Relaxed structures from a DFT study of Mo((CH3)3CN)2(N(CH3)2)2(NH2) adsorbed on Mo/N-terminated β-Mo2N(001)

They can include metastable forms and reference structures, such as a clean host or a free molecule. Learned potentials proposed many of the starting structures, and made any amorphous part.

A slab (C12H32Mo109N59), relaxed in rev-vdW-DF2 with the first 108 atoms held:
212
Lattice="12.7318 0 0 0 12.7318 0 0 0 30" pbc="T T F"
Mo 2.132 0 6
Mo 6.376 0 6
Mo 10.62 0 6
Mo 2.132 4.244 6
Mo 6.376 4.244 6
Mo 10.62 4.244 6
Mo 2.132 8.488 6
Mo 6.376 8.488 6
Mo 10.62 8.488 6
N 0.01 0 6.094
N 4.254 0 6.094
N 8.498 0 6.094
N 0.01 4.244 6.094
N 4.254 4.244 6.094
N 8.498 4.244 6.094
N 0.01 8.488 6.094
N 4.254 8.488 6.094
N 8.498 8.488 6.094
Mo 0.01 2.122 6.189
Mo 4.254 2.122 6.189
Mo 8.498 2.122 6.189
Mo 0.01 6.366 6.189
Mo 4.254 6.366 6.189
Mo 8.498 6.366 6.189
Mo 0.01 10.61 6.189
Mo 4.254 10.61 6.189
Mo 8.498 10.61 6.189
Mo 2.132 2.122 7.997
Mo 6.376 2.122 7.997
Mo 10.62 2.122 7.997
Mo 2.132 6.366 7.997
Mo 6.376 6.366 7.997
Mo 10.62 6.366 7.997
Mo 2.132 10.61 7.997
Mo 6.376 10.61 7.997
Mo 10.62 10.61 7.997
N 2.132 0 8.091
N 6.376 0 8.091
N 10.62 0 8.091
N 2.132 4.244 8.091
N 6.376 4.244 8.091
N 10.62 4.244 8.091
N 2.132 8.488 8.091
N 6.376 8.488 8.091
N 10.62 8.488 8.091
Mo 0.01 0 8.185
Mo 4.254 0 8.185
Mo 8.498 0 8.185
Mo 0.01 4.244 8.185
Mo 4.254 4.244 8.185
Mo 8.498 4.244 8.185
Mo 0.01 8.488 8.185
Mo 4.254 8.488 8.185
Mo 8.498 8.488 8.185
Mo 0.01 2.122 9.993
Mo 4.254 2.122 9.993
Mo 8.498 2.122 9.993
Mo 0.01 6.366 9.993
Mo 4.254 6.366 9.993
Mo 8.498 6.366 9.993
Mo 0.01 10.61 9.993
Mo 4.254 10.61 9.993
Mo 8.498 10.61 9.993
N 2.132 2.122 10.088
N 6.376 2.122 10.088
N 10.62 2.122 10.088
N 2.132 6.366 10.088
N 6.376 6.366 10.088
N 10.62 6.366 10.088
N 2.132 10.61 10.088
N 6.376 10.61 10.088
N 10.62 10.61 10.088
Mo 2.132 0 10.182
Mo 6.376 0 10.182
Mo 10.62 0 10.182
Mo 2.132 4.244 10.182
Mo 6.376 4.244 10.182
Mo 10.62 4.244 10.182
Mo 2.132 8.488 10.182
Mo 6.376 8.488 10.182
Mo 10.62 8.488 10.182
Mo 0.01 0 11.99
Mo 4.254 0 11.99
Mo 8.498 0 11.99
Mo 0.01 4.244 11.99
Mo 4.254 4.244 11.99
Mo 8.498 4.244 11.99
Mo 0.01 8.488 11.99
Mo 4.254 8.488 11.99
Mo 8.498 8.488 11.99
N 0.01 2.122 12.084
N 4.254 2.122 12.084
N 8.498 2.122 12.084
N 0.01 6.366 12.084
N 4.254 6.366 12.084
N 8.498 6.366 12.084
N 0.01 10.61 12.084
N 4.254 10.61 12.084
N 8.498 10.61 12.084
Mo 2.132 2.122 12.178
Mo 6.376 2.122 12.178
Mo 10.62 2.122 12.178
Mo 2.132 6.366 12.178
Mo 6.376 6.366 12.178
Mo 10.62 6.366 12.178
Mo 2.132 10.61 12.178
Mo 6.376 10.61 12.178
Mo 10.62 10.61 12.178
N 0.014 0.004 14.036
N 4.25 0.005 14.02
N 0.004 4.239 14.038
N 8.498 4.24 14.028
N 4.255 8.491 14.032
N 8.495 0.008 14.051
N 4.247 4.247 14.092
Mo 6.361 4.243 14.061
Mo 2.136 4.251 14.109
N 0.009 8.487 14.057
Mo 2.127 8.482 14.135
Mo 6.382 8.488 14.134
N 8.499 8.49 14.057
Mo 10.62 8.482 14.145
Mo 2.15 12.729 14.092
Mo 6.341 12.728 14.145
Mo 10.632 0.007 14.155
Mo 4.225 2.137 14.239
Mo 10.609 4.233 14.157
Mo 4.26 10.614 14.25
Mo 8.535 2.12 14.251
Mo 12.715 2.119 14.255
Mo 0.016 6.362 14.261
Mo 4.249 6.362 14.258
Mo 8.489 6.361 14.256
Mo 0.036 10.615 14.26
Mo 8.487 10.616 14.258
Mo 10.602 2.119 15.938
Mo 6.384 6.368 15.942
Mo 2.13 10.605 15.947
Mo 8.522 4.244 16.046
Mo 12.711 4.245 16.044
Mo 2.168 6.367 15.966
Mo 10.627 6.377 15.963
Mo 0.001 8.502 16.05
Mo 4.264 8.524 16.009
Mo 6.406 10.596 15.958
Mo 10.618 10.589 15.963
Mo 4.296 0.089 16.126
Mo 2.195 2.107 16.124
Mo 6.358 2.13 16.063
N 6.386 4.28 16.148
Mo 8.493 8.484 16.052
Mo 8.518 12.711 16.052
Mo 12.708 12.726 16.058
N 2.08 4.271 16.219
N 2.122 12.67 16.197
Mo 4.236 4.137 16.292
N 10.617 4.251 16.317
N 2.131 8.503 16.28
N 6.374 8.488 16.306
N 10.615 8.482 16.308
N 6.415 12.682 16.253
N 10.609 12.716 16.312
H 3.36 6.809 17.705
H 12.339 0.972 17.897
H 12.457 3.187 17.994
H 8.495 3.42 18.04
H 8.418 0.864 18.247
N 2.258 2.037 18.202
N 6.739 2.191 18.173
N 4.237 12.704 18.228
Mo 4.169 2.176 18.253
N 4.201 4.207 18.286
H 1.95 5.74 18.28
H 6.918 4.287 18.424
H 5.645 6.453 18.446
H 6.828 0.107 18.602
C 7.483 3.366 18.584
C 2.866 6.293 18.567
H 3.374 12.273 18.569
H 0.847 12.554 18.643
C 7.403 1.027 18.733
H 5.01 12.216 18.688
C 0.236 0.724 18.791
C 0.241 3.223 18.984
C 1.106 1.956 19.123
H 0.841 4.137 19.067
C 3.913 5.345 19.188
H 2.561 7.085 19.267
C 5.196 6.167 19.42
H 12.241 0.514 19.591
H 7.799 3.318 19.641
H 12.17 3.256 19.739
H 7.625 1.156 19.808
H 5.949 5.609 19.992
H 4.972 7.099 19.964
N 4.666 1.891 20.269
H 2.295 4.544 20.41
H 5.796 3.656 20.518
C 3.304 4.952 20.547
C 1.521 1.793 20.596
H 3.761 12.719 20.584
H 1.876 0.771 20.782
H 2.323 2.484 20.872
C 4.492 0.668 21.03
C 5.574 2.719 21.032
H 5.453 0.114 21.137
H 3.897 4.218 21.09
H 0.649 1.963 21.245
H 6.535 2.193 21.224
H 3.214 5.853 21.174
H 5.166 2.958 22.039
H 4.148 0.891 22.062

A slab (C12H32Mo109N59), relaxed in rev-vdW-DF2 with the first 108 atoms held:
212
Lattice="12.7318 0 0 0 12.7318 0 0 0 30" pbc="T T F"
Mo 2.132 0 6
Mo 6.376 0 6
Mo 10.62 0 6
Mo 2.132 4.244 6
Mo 6.376 4.244 6
Mo 10.62 4.244 6
Mo 2.132 8.488 6
Mo 6.376 8.488 6
Mo 10.62 8.488 6
N 0.01 0 6.094
N 4.254 0 6.094
N 8.498 0 6.094
N 0.01 4.244 6.094
N 4.254 4.244 6.094
N 8.498 4.244 6.094
N 0.01 8.488 6.094
N 4.254 8.488 6.094
N 8.498 8.488 6.094
Mo 0.01 2.122 6.189
Mo 4.254 2.122 6.189
Mo 8.498 2.122 6.189
Mo 0.01 6.366 6.189
Mo 4.254 6.366 6.189
Mo 8.498 6.366 6.189
Mo 0.01 10.61 6.189
Mo 4.254 10.61 6.189
Mo 8.498 10.61 6.189
Mo 2.132 2.122 7.997
Mo 6.376 2.122 7.997
Mo 10.62 2.122 7.997
Mo 2.132 6.366 7.997
Mo 6.376 6.366 7.997
Mo 10.62 6.366 7.997
Mo 2.132 10.61 7.997
Mo 6.376 10.61 7.997
Mo 10.62 10.61 7.997
N 2.132 0 8.091
N 6.376 0 8.091
N 10.62 0 8.091
N 2.132 4.244 8.091
N 6.376 4.244 8.091
N 10.62 4.244 8.091
N 2.132 8.488 8.091
N 6.376 8.488 8.091
N 10.62 8.488 8.091
Mo 0.01 0 8.185
Mo 4.254 0 8.185
Mo 8.498 0 8.185
Mo 0.01 4.244 8.185
Mo 4.254 4.244 8.185
Mo 8.498 4.244 8.185
Mo 0.01 8.488 8.185
Mo 4.254 8.488 8.185
Mo 8.498 8.488 8.185
Mo 0.01 2.122 9.993
Mo 4.254 2.122 9.993
Mo 8.498 2.122 9.993
Mo 0.01 6.366 9.993
Mo 4.254 6.366 9.993
Mo 8.498 6.366 9.993
Mo 0.01 10.61 9.993
Mo 4.254 10.61 9.993
Mo 8.498 10.61 9.993
N 2.132 2.122 10.088
N 6.376 2.122 10.088
N 10.62 2.122 10.088
N 2.132 6.366 10.088
N 6.376 6.366 10.088
N 10.62 6.366 10.088
N 2.132 10.61 10.088
N 6.376 10.61 10.088
N 10.62 10.61 10.088
Mo 2.132 0 10.182
Mo 6.376 0 10.182
Mo 10.62 0 10.182
Mo 2.132 4.244 10.182
Mo 6.376 4.244 10.182
Mo 10.62 4.244 10.182
Mo 2.132 8.488 10.182
Mo 6.376 8.488 10.182
Mo 10.62 8.488 10.182
Mo 0.01 0 11.99
Mo 4.254 0 11.99
Mo 8.498 0 11.99
Mo 0.01 4.244 11.99
Mo 4.254 4.244 11.99
Mo 8.498 4.244 11.99
Mo 0.01 8.488 11.99
Mo 4.254 8.488 11.99
Mo 8.498 8.488 11.99
N 0.01 2.122 12.084
N 4.254 2.122 12.084
N 8.498 2.122 12.084
N 0.01 6.366 12.084
N 4.254 6.366 12.084
N 8.498 6.366 12.084
N 0.01 10.61 12.084
N 4.254 10.61 12.084
N 8.498 10.61 12.084
Mo 2.132 2.122 12.178
Mo 6.376 2.122 12.178
Mo 10.62 2.122 12.178
Mo 2.132 6.366 12.178
Mo 6.376 6.366 12.178
Mo 10.62 6.366 12.178
Mo 2.132 10.61 12.178
Mo 6.376 10.61 12.178
Mo 10.62 10.61 12.178
N 0.005 8.494 14.024
N 4.253 8.492 14.049
N 8.508 8.49 14.038
N 0.005 12.726 14.024
N 8.504 12.724 14.045
Mo 2.101 0.002 14.137
N 4.25 -0.001 14.052
Mo 10.643 0.003 14.113
N 0.008 4.243 14.054
Mo 2.129 4.242 14.149
N 4.25 4.245 14.058
Mo 6.376 4.243 14.146
N 8.499 4.244 14.063
Mo 2.101 8.486 14.138
Mo 6.395 8.491 14.141
Mo 10.64 8.485 14.102
Mo 6.384 12.728 14.147
Mo 4.242 2.125 14.249
Mo 10.622 4.24 14.154
Mo 0.005 2.113 14.272
Mo 8.517 2.123 14.258
Mo 0.007 6.375 14.271
Mo 4.249 6.366 14.25
Mo 8.514 6.373 14.264
Mo 4.275 10.612 14.253
Mo 8.48 10.61 14.264
Mo 12.727 10.61 14.278
Mo 6.316 10.62 15.938
Mo 4.299 0.039 16.044
Mo 8.459 0.028 16.043
Mo 2.143 2.133 15.963
Mo 6.373 2.134 15.961
Mo 10.608 2.126 15.967
Mo 0.009 4.246 16.042
Mo 6.365 6.348 15.962
Mo 2.145 6.352 15.959
Mo 10.614 6.359 15.962
Mo 4.288 8.46 16.038
Mo 2.129 10.615 16.019
Mo 4.267 4.245 16.057
Mo 8.502 4.249 16.059
Mo 0.052 8.502 16.14
Mo 8.448 8.498 16.061
Mo 10.629 10.599 16.129
Mo 0.022 12.716 16.144
N 2.168 0.028 16.24
N 10.598 0.037 16.216
N 10.61 8.437 16.198
N 2.177 8.464 16.244
N 6.375 0.006 16.335
N 2.136 4.244 16.313
N 6.384 4.239 16.31
N 10.624 4.241 16.324
N 6.359 8.476 16.305
H 8.022 9.741 17.765
N 2.083 10.619 18.146
N 10.695 10.548 18.243
H 8.411 12.069 18.205
N 0.014 0.106 18.334
N 0.075 8.35 18.329
H 10.658 0.378 18.484
H 11.718 6.532 18.512
H 10.735 8.034 18.549
H 9.009 8.354 18.494
H 2.589 9.82 18.534
H 2.562 11.439 18.527
H 2.13 0.412 18.563
H 1.139 1.876 18.648
H 11.618 1.884 18.632
H 1.269 6.615 18.598
H 2.202 8.118 18.556
Mo 12.625 10.604 18.555
C 8.534 9.334 18.675
C 1.172 0.797 18.922
C 11.576 0.799 18.891
C 11.674 7.589 18.871
C 1.258 7.69 18.899
C 9.513 10.425 19.157
C 8.697 11.732 19.223
H 7.731 9.161 19.408
H 9.235 12.54 19.729
H 7.749 11.556 19.755
H 1.149 0.735 20.025
H 11.556 0.719 19.996
H 11.703 7.561 19.977
H 1.229 7.718 20.005
N 0.175 10.61 20.293
C 9.905 10.098 20.605
H 10.445 9.147 20.671
H 2.625 9.77 21.042
H 10.546 10.888 21.012
H 2.587 11.555 21.03
H 8.997 10.028 21.223
C 0.704 10.625 21.639
C 2.242 10.659 21.565
H 0.524 0.06 21.895
H 0.595 8.454 21.883
C 0.253 9.362 22.397
C 0.195 11.87 22.391
H 11.829 11.877 22.444
H 11.891 9.323 22.483
H 2.667 10.674 22.58
H 0.679 9.366 23.412
H 0.588 11.871 23.419

A slab (C12H32Mo109N59), relaxed in rev-vdW-DF2 with the first 108 atoms held:
212
Lattice="12.7318 0 0 0 12.7318 0 0 0 30" pbc="T T F"
Mo 2.132 0 6
Mo 6.376 0 6
Mo 10.62 0 6
Mo 2.132 4.244 6
Mo 6.376 4.244 6
Mo 10.62 4.244 6
Mo 2.132 8.488 6
Mo 6.376 8.488 6
Mo 10.62 8.488 6
N 0.01 0 6.094
N 4.254 0 6.094
N 8.498 0 6.094
N 0.01 4.244 6.094
N 4.254 4.244 6.094
N 8.498 4.244 6.094
N 0.01 8.488 6.094
N 4.254 8.488 6.094
N 8.498 8.488 6.094
Mo 0.01 2.122 6.189
Mo 4.254 2.122 6.189
Mo 8.498 2.122 6.189
Mo 0.01 6.366 6.189
Mo 4.254 6.366 6.189
Mo 8.498 6.366 6.189
Mo 0.01 10.61 6.189
Mo 4.254 10.61 6.189
Mo 8.498 10.61 6.189
Mo 2.132 2.122 7.997
Mo 6.376 2.122 7.997
Mo 10.62 2.122 7.997
Mo 2.132 6.366 7.997
Mo 6.376 6.366 7.997
Mo 10.62 6.366 7.997
Mo 2.132 10.61 7.997
Mo 6.376 10.61 7.997
Mo 10.62 10.61 7.997
N 2.132 0 8.091
N 6.376 0 8.091
N 10.62 0 8.091
N 2.132 4.244 8.091
N 6.376 4.244 8.091
N 10.62 4.244 8.091
N 2.132 8.488 8.091
N 6.376 8.488 8.091
N 10.62 8.488 8.091
Mo 0.01 0 8.185
Mo 4.254 0 8.185
Mo 8.498 0 8.185
Mo 0.01 4.244 8.185
Mo 4.254 4.244 8.185
Mo 8.498 4.244 8.185
Mo 0.01 8.488 8.185
Mo 4.254 8.488 8.185
Mo 8.498 8.488 8.185
Mo 0.01 2.122 9.993
Mo 4.254 2.122 9.993
Mo 8.498 2.122 9.993
Mo 0.01 6.366 9.993
Mo 4.254 6.366 9.993
Mo 8.498 6.366 9.993
Mo 0.01 10.61 9.993
Mo 4.254 10.61 9.993
Mo 8.498 10.61 9.993
N 2.132 2.122 10.088
N 6.376 2.122 10.088
N 10.62 2.122 10.088
N 2.132 6.366 10.088
N 6.376 6.366 10.088
N 10.62 6.366 10.088
N 2.132 10.61 10.088
N 6.376 10.61 10.088
N 10.62 10.61 10.088
Mo 2.132 0 10.182
Mo 6.376 0 10.182
Mo 10.62 0 10.182
Mo 2.132 4.244 10.182
Mo 6.376 4.244 10.182
Mo 10.62 4.244 10.182
Mo 2.132 8.488 10.182
Mo 6.376 8.488 10.182
Mo 10.62 8.488 10.182
Mo 0.01 0 11.99
Mo 4.254 0 11.99
Mo 8.498 0 11.99
Mo 0.01 4.244 11.99
Mo 4.254 4.244 11.99
Mo 8.498 4.244 11.99
Mo 0.01 8.488 11.99
Mo 4.254 8.488 11.99
Mo 8.498 8.488 11.99
N 0.01 2.122 12.084
N 4.254 2.122 12.084
N 8.498 2.122 12.084
N 0.01 6.366 12.084
N 4.254 6.366 12.084
N 8.498 6.366 12.084
N 0.01 10.61 12.084
N 4.254 10.61 12.084
N 8.498 10.61 12.084
Mo 2.132 2.122 12.178
Mo 6.376 2.122 12.178
Mo 10.62 2.122 12.178
Mo 2.132 6.366 12.178
Mo 6.376 6.366 12.178
Mo 10.62 6.366 12.178
Mo 2.132 10.61 12.178
Mo 6.376 10.61 12.178
Mo 10.62 10.61 12.178
N 8.499 4.244 14.016
N 0.015 8.493 14.045
N 4.253 8.493 14.041
N 0.015 12.727 14.045
N 4.253 12.727 14.041
Mo 6.392 0.013 14.084
Mo 10.599 0.005 14.108
N 0.011 4.244 14.06
Mo 2.133 4.244 14.144
N 4.252 4.244 14.057
Mo 6.363 4.244 14.127
Mo 10.629 4.244 14.135
Mo 6.392 8.475 14.083
N 8.498 8.49 14.069
Mo 10.598 8.483 14.108
N 8.498 12.73 14.069
Mo 2.136 8.497 14.157
Mo 0.052 10.61 14.249
Mo 2.136 12.722 14.157
Mo 4.26 2.12 14.258
Mo 8.497 2.116 14.252
Mo 12.729 2.121 14.254
Mo 4.26 6.368 14.258
Mo 8.497 6.372 14.252
Mo 12.729 6.367 14.254
Mo 4.206 10.61 14.252
Mo 8.496 10.61 14.251
Mo 6.403 2.116 15.949
Mo 10.631 2.118 15.95
Mo 6.403 6.372 15.949
Mo 10.631 6.37 15.95
Mo 0.041 0.02 16.04
Mo 4.192 0.016 16.043
Mo 2.131 2.137 15.963
Mo 8.508 4.244 15.981
Mo 2.131 6.351 15.963
Mo 0.041 8.468 16.04
Mo 4.192 8.472 16.043
Mo 2.118 10.61 15.96
Mo 6.392 10.61 16.03
Mo 0.001 4.244 16.055
Mo 4.228 4.244 16.051
Mo 10.59 10.61 16.072
N 6.326 0.018 16.172
N 10.652 0.031 16.211
N 6.326 8.47 16.172
N 10.652 8.456 16.211
Mo 8.497 8.598 16.248
Mo 8.497 12.622 16.248
N 2.115 0.004 16.349
N 2.117 4.244 16.313
N 6.365 4.244 16.251
N 10.611 4.244 16.298
N 2.115 8.484 16.349
H 7.615 2.489 17.679
H 7.618 5.999 17.677
H 9.967 2.169 18.209
H 9.97 6.322 18.212
N 6.212 10.61 18.212
Mo 8.473 10.61 18.214
N 10.694 10.61 18.236
N 8.425 8.575 18.276
N 8.425 12.645 18.276
H 4.449 9.426 18.385
H 4.45 11.794 18.386
H 6.02 8.537 18.478
H 10.917 8.524 18.455
H 6.021 12.682 18.477
H 10.919 12.695 18.454
H 6.218 1.667 18.564
H 6.218 6.82 18.56
C 7.229 2.092 18.654
C 7.229 6.395 18.651
H 12.433 9.469 18.666
H 12.433 11.749 18.667
C 5.511 9.453 18.757
C 5.512 11.767 18.758
C 11.333 9.447 18.852
C 11.333 11.772 18.852
C 8.3 1.102 19.172
C 9.612 1.914 19.232
C 9.612 6.575 19.234
C 8.299 7.386 19.172
H 7.145 2.97 19.314
H 7.145 5.517 19.311
H 10.412 1.379 19.755
H 9.445 2.872 19.75
H 9.444 5.616 19.751
H 10.41 7.11 19.759
H 5.449 9.517 19.861
H 5.451 11.704 19.861
H 11.183 9.47 19.951
H 11.182 11.749 19.951
N 8.584 10.609 20.233
C 7.926 0.786 20.639
C 7.923 7.702 20.638
H 7.121 0.048 20.711
H 7.117 8.44 20.709
H 8.861 9.783 20.752
H 8.861 11.434 20.753
H 7.599 1.711 21.136
H 7.594 6.776 21.134
H 8.796 0.424 21.207
H 8.791 8.062 21.209

A slab (C12H32Mo109N59), relaxed in rev-vdW-DF2 with the first 108 atoms held:
212
Lattice="12.7318 0 0 0 12.7318 0 0 0 30" pbc="T T F"
Mo 2.132 0 6
Mo 6.376 0 6
Mo 10.62 0 6
Mo 2.132 4.244 6
Mo 6.376 4.244 6
Mo 10.62 4.244 6
Mo 2.132 8.488 6
Mo 6.376 8.488 6
Mo 10.62 8.488 6
N 0.01 0 6.094
N 4.254 0 6.094
N 8.498 0 6.094
N 0.01 4.244 6.094
N 4.254 4.244 6.094
N 8.498 4.244 6.094
N 0.01 8.488 6.094
N 4.254 8.488 6.094
N 8.498 8.488 6.094
Mo 0.01 2.122 6.189
Mo 4.254 2.122 6.189
Mo 8.498 2.122 6.189
Mo 0.01 6.366 6.189
Mo 4.254 6.366 6.189
Mo 8.498 6.366 6.189
Mo 0.01 10.61 6.189
Mo 4.254 10.61 6.189
Mo 8.498 10.61 6.189
Mo 2.132 2.122 7.997
Mo 6.376 2.122 7.997
Mo 10.62 2.122 7.997
Mo 2.132 6.366 7.997
Mo 6.376 6.366 7.997
Mo 10.62 6.366 7.997
Mo 2.132 10.61 7.997
Mo 6.376 10.61 7.997
Mo 10.62 10.61 7.997
N 2.132 0 8.091
N 6.376 0 8.091
N 10.62 0 8.091
N 2.132 4.244 8.091
N 6.376 4.244 8.091
N 10.62 4.244 8.091
N 2.132 8.488 8.091
N 6.376 8.488 8.091
N 10.62 8.488 8.091
Mo 0.01 0 8.185
Mo 4.254 0 8.185
Mo 8.498 0 8.185
Mo 0.01 4.244 8.185
Mo 4.254 4.244 8.185
Mo 8.498 4.244 8.185
Mo 0.01 8.488 8.185
Mo 4.254 8.488 8.185
Mo 8.498 8.488 8.185
Mo 0.01 2.122 9.993
Mo 4.254 2.122 9.993
Mo 8.498 2.122 9.993
Mo 0.01 6.366 9.993
Mo 4.254 6.366 9.993
Mo 8.498 6.366 9.993
Mo 0.01 10.61 9.993
Mo 4.254 10.61 9.993
Mo 8.498 10.61 9.993
N 2.132 2.122 10.088
N 6.376 2.122 10.088
N 10.62 2.122 10.088
N 2.132 6.366 10.088
N 6.376 6.366 10.088
N 10.62 6.366 10.088
N 2.132 10.61 10.088
N 6.376 10.61 10.088
N 10.62 10.61 10.088
Mo 2.132 0 10.182
Mo 6.376 0 10.182
Mo 10.62 0 10.182
Mo 2.132 4.244 10.182
Mo 6.376 4.244 10.182
Mo 10.62 4.244 10.182
Mo 2.132 8.488 10.182
Mo 6.376 8.488 10.182
Mo 10.62 8.488 10.182
Mo 0.01 0 11.99
Mo 4.254 0 11.99
Mo 8.498 0 11.99
Mo 0.01 4.244 11.99
Mo 4.254 4.244 11.99
Mo 8.498 4.244 11.99
Mo 0.01 8.488 11.99
Mo 4.254 8.488 11.99
Mo 8.498 8.488 11.99
N 0.01 2.122 12.084
N 4.254 2.122 12.084
N 8.498 2.122 12.084
N 0.01 6.366 12.084
N 4.254 6.366 12.084
N 8.498 6.366 12.084
N 0.01 10.61 12.084
N 4.254 10.61 12.084
N 8.498 10.61 12.084
Mo 2.132 2.122 12.178
Mo 6.376 2.122 12.178
Mo 10.62 2.122 12.178
Mo 2.132 6.366 12.178
Mo 6.376 6.366 12.178
Mo 10.62 6.366 12.178
Mo 2.132 10.61 12.178
Mo 6.376 10.61 12.178
Mo 10.62 10.61 12.178
N 4.253 0.009 14.05
N 8.5 0.001 14.047
N 0.01 4.246 14.042
N 4.269 4.248 14.012
N 8.487 4.241 14.037
N 4.253 8.481 14.046
Mo 2.166 4.244 14.136
Mo 10.584 4.247 14.124
N 0.007 8.487 14.065
Mo 2.139 8.488 14.145
Mo 6.377 8.499 14.114
N 8.503 8.482 14.05
N 0.008 12.73 14.062
Mo 2.137 12.728 14.146
Mo 6.376 12.722 14.119
Mo 0.008 2.117 14.244
Mo 6.395 4.245 14.164
Mo 0.027 6.367 14.248
Mo 10.615 8.48 14.171
Mo 0.002 10.609 14.249
Mo 10.613 12.729 14.156
Mo 4.261 2.144 14.282
Mo 8.498 2.136 14.283
Mo 4.258 6.344 14.287
Mo 8.501 6.355 14.282
Mo 4.263 10.609 14.259
Mo 8.488 10.612 14.265
Mo 2.083 2.096 15.945
Mo 10.651 2.102 15.948
Mo 2.078 6.38 15.944
Mo 6.39 2.099 16.019
Mo 0.053 4.227 16.024
Mo 6.346 6.4 16.017
Mo 10.653 6.371 15.974
Mo 4.23 8.518 16.045
Mo 8.512 8.511 16.043
Mo 2.113 10.611 15.968
Mo 6.371 10.612 15.966
Mo 10.631 10.607 15.972
Mo 4.228 12.711 16.042
Mo 8.511 12.723 16.049
Mo 4.167 4.222 16.116
Mo 0.023 8.516 16.06
Mo 0.015 12.716 16.06
N 10.686 4.221 16.219
Mo 8.583 4.29 16.198
N 6.372 8.521 16.238
N 6.368 12.706 16.245
N 2.107 4.239 16.302
N 6.376 4.249 16.285
N 2.131 8.491 16.322
N 10.627 8.494 16.333
N 2.126 12.725 16.323
N 10.624 12.721 16.323
H 11.22 5.567 17.957
H 4.058 6.575 18.206
H 8.591 1.916 18.312
N 6.484 2.059 18.259
H 10.837 2.996 18.273
N 4.325 4.125 18.252
N 8.486 4.426 18.251
N 6.192 6.455 18.256
H 4.409 1.548 18.376
H 7.731 0.327 18.454
H 8.218 6.95 18.521
H 4.897 8.136 18.46
H 3.932 3.246 18.6
Mo 6.516 4.27 18.604
H 9.96 6.728 18.592
H 7.098 8.352 18.628
H 5.53 0.213 18.708
C 7.716 1.414 18.735
H 3.79 4.849 18.739
C 4.921 7.04 18.698
C 10.534 5.815 18.8
C 5.371 1.299 18.853
C 7.239 7.281 18.878
C 9.64 4.613 19.197
C 10.522 3.347 19.27
H 11.228 6.06 19.622
H 7.783 1.439 19.842
H 10.002 2.53 19.787
H 11.444 3.57 19.83
H 4.801 6.978 19.8
H 5.291 1.48 19.942
H 7.211 7.195 19.982
N 6.267 4.245 20.328
C 9.194 4.879 20.644
H 8.608 5.801 20.725
H 8.591 4.046 21.017
H 3.92 3.143 21.09
H 3.765 4.92 21.122
H 10.084 4.978 21.284
C 4.218 4.055 21.627
C 5.751 4.191 21.678
H 6.093 2.041 21.899
H 5.715 6.363 21.906
C 6.349 2.977 22.415
C 6.12 5.484 22.428
H 7.444 3.051 22.477
H 7.209 5.598 22.51
H 3.815 4.003 22.649
H 5.949 2.93 23.439
H 5.697 5.458 23.443
